Relaxed surfaces of Co8Ga7Ge5 (P3m1)

Miller indices refer to the conventional cell with roughly a = 4.0 Å, c = 19.5 Å. A slab's termination, or an adsorbate's site, needn't be the most stable one. Unless it was free, the lattice is the bulk crystal's, which may come from another functional.

A (11-20) slab with CH3 added as an adsorbate (CCo40Ga35Ge25H3), relaxed in r2SCAN with the first 60 atoms held:
104
Lattice="6.868 0 0 0 19.4917 0 0 0 21.9505" pbc="T T F"
Ga 3.431 2.424 5.638
Ga 1.15 5.504 5.585
Ge 5.618 8.585 5.592
Ge 1.148 0.641 5.714
Ge 5.665 3.804 5.701
Co 5.736 6.188 5.738
Ga 3.414 7.217 5.673
Ge 1.172 10.391 5.709
Ga 3.491 12.127 5.698
Ga 5.692 13.464 5.707
Ge 1.153 15.261 5.708
Ga 3.479 17.05 5.724
Ga 5.689 18.388 5.727
Co 3.414 0.021 5.847
Co 5.762 1.367 5.818
Co 3.422 4.814 5.847
Co 5.761 10.958 5.814
Co 3.424 14.607 5.838
Co 5.754 15.909 5.844
Co 3.419 9.669 5.881
Ga 6.836 7.248 7.633
Ge 4.58 0.677 7.735
Ga 0.003 2.445 7.695
Ge 2.283 3.8 7.698
Ga 4.583 5.6 7.73
Co 2.255 6.224 7.744
Ge 2.264 8.597 7.7
Ge 4.598 10.436 7.745
Ga 0.021 12.153 7.671
Ga 2.29 13.463 7.687
Ge 4.587 15.258 7.747
Ga 0.018 17.064 7.704
Ga 2.281 18.373 7.705
Co 0.01 0.008 7.793
Co 2.268 1.379 7.793
Co 0.013 4.818 7.773
Co 0.035 9.656 7.822
Co 2.292 11.035 7.807
Co 0.023 14.588 7.783
Co 2.282 15.934 7.784
Co 3.445 0.02 9.725
Ge 1.142 0.664 9.725
Co 5.71 1.39 9.725
Ga 3.425 2.459 9.725
Ge 5.74 3.81 9.725
Co 3.431 4.818 9.725
Ga 1.129 5.626 9.725
Co 5.695 6.234 9.725
Ga 3.41 7.251 9.725
Ge 5.755 8.58 9.725
Co 3.454 9.656 9.725
Ge 1.144 10.477 9.725
Co 5.711 11.021 9.725
Ga 3.435 12.193 9.725
Ga 5.756 13.444 9.725
Co 3.448 14.614 9.725
Ge 1.153 15.257 9.725
Co 5.728 15.922 9.725
Ga 3.43 17.086 9.725
Ga 5.736 18.358 9.725
Co 0.032 0.01 11.647
Co 0.03 9.657 11.63
Co 2.29 11.036 11.642
Ge 4.6 0.627 11.699
Co 2.307 1.421 11.703
Ga 0.019 2.436 11.736
Co 6.863 4.808 11.687
Ga 4.559 5.56 11.748
Co 2.268 6.211 11.704
Ge 2.26 8.598 11.745
Ge 4.595 10.444 11.704
Co 0.024 14.589 11.668
Ge 4.589 15.259 11.704
Co 2.283 15.929 11.663
Ga 0.018 17.064 11.75
Ga 2.28 18.369 11.733
Ge 2.284 3.82 11.758
Ga 6.819 7.249 11.784
Ga 0.018 12.156 11.78
Ga 2.292 13.461 11.765
Co 5.755 1.375 13.609
Co 3.411 9.684 13.572
Co 5.757 10.965 13.639
Co 3.429 14.606 13.615
Co 5.759 15.91 13.613
Co 3.423 19.478 13.583
Ge 1.144 0.613 13.717
Ge 5.709 3.827 13.686
Co 3.34 4.842 13.736
Co 5.712 6.214 13.707
Ge 1.167 10.405 13.735
Ga 5.695 13.467 13.749
Ge 1.157 15.256 13.739
Ga 3.481 17.04 13.724
Ga 5.691 18.387 13.734
Ga 3.492 2.369 13.838
Ga 1.107 5.696 13.803
Ga 3.403 7.249 13.78
Ge 5.613 8.602 13.832
Ga 3.493 12.134 13.759
C 2.922 3.546 15.441
H 3.087 4.643 15.596
H 1.899 3.313 15.722
H 3.623 3.087 16.142
